Relaxed point defects in AgInS2 (Pna21)

Each is one defect in a periodic cell, named by the atoms that it adds and removes. Nearby atoms may have rearranged, and its site needn't be the most stable one. Unless it was free, the lattice is the bulk crystal's, which may come from another functional.

One interstitial Zn atom (Ag12In12S24Zn, charge +2), relaxed in r2SCAN:
49
Lattice="-7.0493 0 6.7441 0 -8.2986 6.7441 7.0493 8.2986 6.7441" pbc="T T T"
S 0.57 1.002 2.616
Ag -0.709 -1.117 3.363
S -0.545 -5.222 5.834
S -4.065 0.926 5.807
S 2.985 1.005 5.816
S -0.566 3.016 5.812
S 2.912 5.148 5.819
S -0.652 -1.104 5.92
In 0.463 -3.144 6.746
In -2.984 -1.093 6.763
Ag 0.603 0.943 6.777
Ag 4.104 3.087 6.766
S 4.061 -1.028 9.12
S 0.444 5.201 9.123
S 0.468 -3.153 9.24
S 3.94 7.199 9.218
S -2.94 -5.234 9.302
S -6.535 -3.195 9.262
S -3.044 -1.051 9.253
S 0.626 1.076 9.33
S -2.926 3.038 9.264
S 4.067 3.11 9.288
Ag 2.896 -3.17 10.008
Ag -0.632 -0.998 10.032
In -4.008 -7.299 10.075
In -0.579 -5.24 10.076
In -4.114 1.016 10.077
In 2.992 1.038 10.073
In -0.606 3.107 10.083
In 6.39 3.147 10.11
Ag -4.162 -3.166 10.162
Ag 2.779 5.157 10.192
S 3.125 0.956 12.54
S -0.573 3.12 12.558
S -4.225 -3.212 12.692
S 2.909 5.16 12.696
S -0.646 -1.129 12.978
Ag 0.711 1.059 13.1
S -0.62 7.151 13.098
In 0.595 -3.308 13.35
In -3.179 -1.12 13.33
Ag -2.935 -5.284 13.482
In 3.981 -1.141 13.491
Ag 4.142 3.089 13.529
In 0.607 5.047 13.537
Ag -6.356 -7.154 13.618
Zn -0.684 -1.056 15.428
S 0.601 1.097 15.896
Ag 0.009 -0.111 17.849

One interstitial Zn atom (Ag12In12S24Zn), loosely relaxed in r2SCAN:
49
Lattice="-7.0493 0 6.7441 0 -8.2986 6.7441 7.0493 8.2986 6.7441" pbc="T T T"
S 0.657 1.132 2.716
Ag -0.569 -1.144 3.453
S -3.948 1.03 5.811
S 3.073 1.062 5.888
S -0.516 3.183 5.903
S -0.463 -5.241 5.969
S -0.578 -1.057 5.986
S 2.922 5.2 5.997
In -2.973 -1.074 6.7
Ag 0.658 1.069 6.742
In 0.549 -3.122 6.75
Ag 4.284 3.137 6.81
Zn -5.52 -1.016 8.379
S -6.656 -3.333 9.24
S 0.507 -3.128 9.235
S 3.951 -1.021 9.201
S -2.887 -0.908 9.247
S 0.566 5.191 9.228
S 4.115 7.362 9.177
S 0.582 1.092 9.305
S 4.14 3.021 9.335
S -2.862 3.181 9.319
S -2.96 -5.117 9.362
Ag 2.997 5.213 10.024
In -4.067 -7.233 10.077
Ag -4.293 -2.901 10.109
In 2.923 1.032 10.11
In -0.502 3.161 10.126
In -0.629 -5.105 10.176
Ag 2.87 -3.111 10.22
Ag -0.497 -1.025 10.249
In -3.965 1.166 10.174
In 6.45 2.944 10.238
S -0.681 7.305 12.545
S 2.99 1.022 12.588
S -0.421 3.289 12.589
S 3.078 5.142 12.55
S -4.153 -3.049 12.658
S -0.596 -1.009 12.764
In 4.083 -1.021 13.434
In 0.709 5.366 13.429
Ag -2.935 -5.132 13.513
In 0.571 -3.068 13.505
In -2.974 -1.032 13.481
Ag 0.605 1.162 13.516
Ag -6.348 -7.308 13.578
Ag 4.158 3.079 13.573
S 0.633 1.004 16.051
Ag -0.699 -1.045 16.777

One interstitial Zn atom (Ag12In12S24Zn, charge -2), relaxed in r2SCAN:
49
Lattice="-7.0493 0 6.7441 0 -8.2986 6.7441 7.0493 8.2986 6.7441" pbc="T T T"
S 0.643 1.166 2.526
Ag -0.645 -1.08 2.976
In 1.927 -0.408 4.261
S -0.401 -1.084 5.748
S -3.871 1.007 5.775
S -0.287 -5.138 5.861
S -0.466 3.153 5.857
S 3.225 1.108 6.02
S 2.938 5.259 5.958
In -2.798 -1.175 6.51
In 0.693 -3.073 6.764
Ag 4.322 3.285 6.799
Ag 0.877 1.091 6.908
S -3.409 -1.024 8.94
Zn -2.658 1.1 9.033
S -0.366 0.948 9.085
S -6.194 -3.121 9.199
S 0.377 -3.038 9.23
S 0.486 5.244 9.208
S 3.984 7.243 9.248
S -2.859 -5.148 9.291
S 4.485 3.243 9.286
S 4.047 -0.802 9.489
S -3.037 3.258 9.541
In -3.992 -7.214 10.048
In 2.599 1.482 10.016
Ag 2.863 4.997 10.007
In -0.503 -5.196 10.111
In -0.58 3.2 10.086
Ag 2.731 -2.835 10.157
Ag -1.183 -1.308 10.286
Ag -3.818 -3.177 10.509
S 2.977 5.112 12.542
S 3.198 1.027 12.649
S -0.385 3.099 12.558
S -0.604 -1.037 12.722
S -0.507 7.179 12.776
S -3.923 -3.056 13.021
Ag -6.234 -7.319 13.494
In 0.584 -3.083 13.472
In 4.143 -1.011 13.501
Ag 0.826 1.005 13.462
Ag 4.327 3.126 13.458
In 0.692 5.119 13.472
Ag -2.828 -5.282 13.745
In -2.864 -0.885 13.824
S 0.711 1.082 16.054
In -0.326 3.205 16.851
Ag -0.609 -0.932 16.978

One interstitial Zn atom (Ag12In12S24Zn, charge -1, atomic moments summing to 0.6 μB), loosely relaxed in r2SCAN:
49
Lattice="-7.0493 0 6.7441 0 -8.2986 6.7441 7.0493 8.2986 6.7441" pbc="T T T"
S 0.61 1.166 2.527
Ag -0.747 -0.974 3.092
In 1.974 -0.4 4.188
S -0.394 -5.126 5.847
S -0.406 -1.049 5.77
S -3.916 1.02 5.771
S -0.455 3.15 5.849
S 3.204 1.06 6.03
S 2.959 5.236 5.963
In -2.812 -1.122 6.497
In 0.673 -3.087 6.721
Ag 4.293 3.225 6.817
Ag 0.79 1.076 6.854
S -3.179 -0.986 8.967
Zn -2.264 1.046 9.07
S -6.417 -3.089 9.227
S 0.43 -3.085 9.197
S 0.545 5.311 9.194
S 3.913 7.322 9.199
S -2.908 -5.111 9.294
S 0.154 1.106 9.31
S 4.24 3.138 9.337
S 4.107 -1.046 9.395
S -2.94 3.131 9.531
In 2.836 1.086 10.003
In -4.068 -7.154 10.055
In -0.548 -5.194 10.102
In 6.548 3.193 10.104
Ag 2.907 5.118 10.096
Ag 2.733 -3.018 10.187
In -0.558 3.359 10.157
Ag -0.957 -1.261 10.257
Ag -4.058 -3.157 10.417
S 3.106 1.038 12.569
S -0.401 3.187 12.61
S 2.94 5.158 12.615
S -0.58 -1.041 12.714
S -0.547 7.269 12.758
S -3.946 -3.163 12.953
Ag -6.26 -7.245 13.504
In 0.597 -3.089 13.459
In 4.108 -0.994 13.462
Ag 0.74 1.042 13.462
Ag 4.254 3.123 13.485
In 0.639 5.23 13.506
In -2.891 -0.997 13.691
Ag -2.771 -5.336 13.762
S 0.637 1.145 16.026
Ag -0.556 -0.897 16.972
